Relaxed crystal structures

Sr3Zn2Sn2 (Immm), relaxed in r2SCAN:
{"group": "Immm", "cell": {"a": 4.598, "b": 4.888, "c": 19.307}, "sites": [["Sr", "2a", 0, 0, 0], ["Sr", "4j", 0.5, 0, 0.1816], ["Zn", "4i", 0, 0, 0.4361], ["Sn", "4j", 0.5, 0, 0.3638]]}

Sr2Zn2SnSi (Pmmn), relaxed in r2SCAN:
{"group": "Pmmn", "origin": 2, "cell": {"a": 4.424, "b": 9.16, "c": 7.708}, "sites": [["Sr", "4e", 0.25, 0.0005, 0.7435], ["Sn", "2a", 0.25, 0.25, 0.0836], ["Zn", "2a", 0.25, 0.25, 0.4301], ["Si", "2b", 0.25, 0.75, 0.4188], ["Zn", "2b", 0.25, 0.75, 0.1022]]}

Sr2ZnSnN2 (P4mm), relaxed in r2SCAN:
{"group": "P4mm", "cell": {"a": 3.815, "c": 8.026}, "sites": [["Zn", "1a", 0, 0, 0.08], ["N", "1a", 0, 0, 0.3131], ["Sr", "1b", 0.5, 0.5, 0.331], ["Sn", "1b", 0.5, 0.5, 0.912], ["N", "1b", 0.5, 0.5, 0.659], ["Sr", "1a", 0, 0, 0.6305]]}

Sr5ZnSn2N2 (P4/mmm), relaxed in r2SCAN:
{"group": "P4/mmm", "cell": {"a": 5.472, "c": 8.784}, "sites": [["Zn", "1a", 0, 0, 0], ["Sr", "1b", 0, 0, 0.5], ["Sr", "4i", 0, 0.5, 0.2212], ["Sn", "1c", 0.5, 0.5, 0], ["Sn", "1d", 0.5, 0.5, 0.5], ["N", "2g", 0, 0, 0.2158]]}

Ba6ZnSnO2 (Pmma), relaxed in PBEsol:
{"group": "Pmma", "cell": {"a": 7.579, "b": 10.753, "c": 7.59}, "sites": [["Ba", "2e", 0.25, 0, 0.1764], ["Ba", "2f", 0.25, 0.5, 0.3013], ["Ba", "4g", 0, 0.28, 0], ["Ba", "4h", 0, 0.2181, 0.5], ["Zn", "2e", 0.25, 0, 0.7403], ["Sn", "2f", 0.25, 0.5, 0.7532], ["O", "4k", 0.25, 0.2489, 0.2473]]}

Ba6ZnSnO2 (Pmma), relaxed in r2SCAN:
{"group": "Pmma", "cell": {"a": 7.81, "b": 10.803, "c": 7.726}, "sites": [["Ba", "2e", 0.25, 0, 0.1832], ["Ba", "2f", 0.25, 0.5, 0.3], ["Ba", "4g", 0, 0.2774, 0], ["Ba", "4h", 0, 0.219, 0.5], ["Zn", "2e", 0.25, 0, 0.7417], ["Sn", "2f", 0.25, 0.5, 0.7527], ["O", "4k", 0.25, 0.2491, 0.2483]]}

LaZnSnO (P4/nmm), relaxed in PBEsol:
{"group": "P4/nmm", "origin": 2, "cell": {"a": 4.031, "c": 10.407}, "sites": [["La", "2c", 0.25, 0.25, 0.1165], ["O", "2a", 0.75, 0.25, 0], ["Zn", "2b", 0.75, 0.25, 0.5], ["Sn", "2c", 0.25, 0.25, 0.6789]]}

Ba6ZnSnON (P2), relaxed in r2SCAN:
{"group": "P2", "cell": {"a": 7.761, "b": 11.05, "c": 7.78, "beta": 90.63}, "sites": [["Ba", "1a", 0, 0, 0], ["Ba", "1a", 0, 0.4266, 0], ["Ba", "1b", 0, 0.4611, 0.5], ["Ba", "1b", 0, 0.951, 0.5], ["Ba", "1c", 0.5, 0.4402, 0], ["Ba", "1c", 0.5, 0.9841, 0], ["Ba", "1d", 0.5, 0.4769, 0.5], ["Ba", "1d", 0.5, 0.9165, 0.5], ["Ba", "2e", 0.2286, 0.7161, 0.1965], ["Ba", "2e", 0.2684, 0.2001, 0.2908], ["Zn", "2e", 0.2491, 0.6949, 0.7422], ["Sn", "2e", 0.2501, 0.2161, 0.7487], ["O", "2e", 0.251, 0.4501, 0.2509], ["N", "2e", 0.2495, 0.9455, 0.2467]]}

Ba6ZnSnO2 (Amm2), relaxed in r2SCAN:
{"group": "Amm2", "cell": {"a": 10.768, "b": 4.227, "c": 14.643}, "sites": [["Zn", "2a", 0, 0, 0.252], ["Sn", "2b", 0.5, 0, 0.7506], ["Ba", "2a", 0, 0, 0.9499], ["Ba", "2b", 0.5, 0, 0.0482], ["O", "4c", 0.2464, 0, 0.0029], ["Ba", "4c", 0.2031, 0, 0.6261], ["Ba", "4c", 0.2945, 0, 0.3794]]}
